Relaxed structures: Cu3Sn with Ni on 6 of 30 Cu sites and Zn on 2 of 10 Sn sites

The cell and atoms relaxed within their starting symmetry. The learned potential PET-MAD chose the sites of any additives.

The crystal (Cu24Ni6Sn8Zn2), relaxed in r2SCAN:
{"group": "Pm", "cell": {"a": 5.414, "b": 4.283, "c": 23.004, "beta": 96.76}, "sites": [["Cu", "1a", 0.0383, 0, 0.5661], ["Cu", "1a", 0.0387, 0, 0.0671], ["Cu", "1a", 0.1304, 0, 0.2574], ["Cu", "1a", 0.2207, 0, 0.4592], ["Cu", "1a", 0.229, 0, 0.9729], ["Cu", "1a", 0.3285, 0, 0.1617], ["Cu", "1a", 0.3403, 0, 0.6606], ["Cu", "1a", 0.4216, 0, 0.8615], ["Cu", "1a", 0.4266, 0, 0.3646], ["Cu", "1a", 0.6301, 0, 0.7673], ["Cu", "1a", 0.749, 0, 0.9745], ["Cu", "1a", 0.8392, 0, 0.1605], ["Cu", "1b", 0.1619, 0.5, 0.8352], ["Cu", "1b", 0.2662, 0.5, 0.0385], ["Cu", "1b", 0.3586, 0.5, 0.2274], ["Cu", "1b", 0.5677, 0.5, 0.1328], ["Cu", "1b", 0.5726, 0.5, 0.6337], ["Cu", "1b", 0.6599, 0.5, 0.3386], ["Cu", "1b", 0.7789, 0.5, 0.0397], ["Cu", "1b", 0.7794, 0.5, 0.5391], ["Cu", "1b", 0.8615, 0.5, 0.7407], ["Cu", "1b", 0.8719, 0.5, 0.2258], ["Cu", "1b", 0.9628, 0.5, 0.4326], ["Cu", "1b", 0.9734, 0.5, 0.9435], ["Ni", "1a", 0.128, 0, 0.7663], ["Ni", "1a", 0.54, 0, 0.5654], ["Ni", "1a", 0.9254, 0, 0.3632], ["Ni", "1b", 0.074, 0.5, 0.6343], ["Ni", "1b", 0.4617, 0.5, 0.4336], ["Ni", "1b", 0.6627, 0.5, 0.8365], ["Sn", "1a", 0.6364, 0, 0.2627], ["Sn", "1a", 0.7219, 0, 0.4639], ["Sn", "1a", 0.8442, 0, 0.6655], ["Sn", "1a", 0.9242, 0, 0.8665], ["Sn", "1b", 0.1573, 0.5, 0.3333], ["Sn", "1b", 0.2787, 0.5, 0.5344], ["Sn", "1b", 0.358, 0.5, 0.7358], ["Sn", "1b", 0.4736, 0.5, 0.9366], ["Zn", "1a", 0.5349, 0, 0.0682], ["Zn", "1b", 0.0719, 0.5, 0.1326]]}
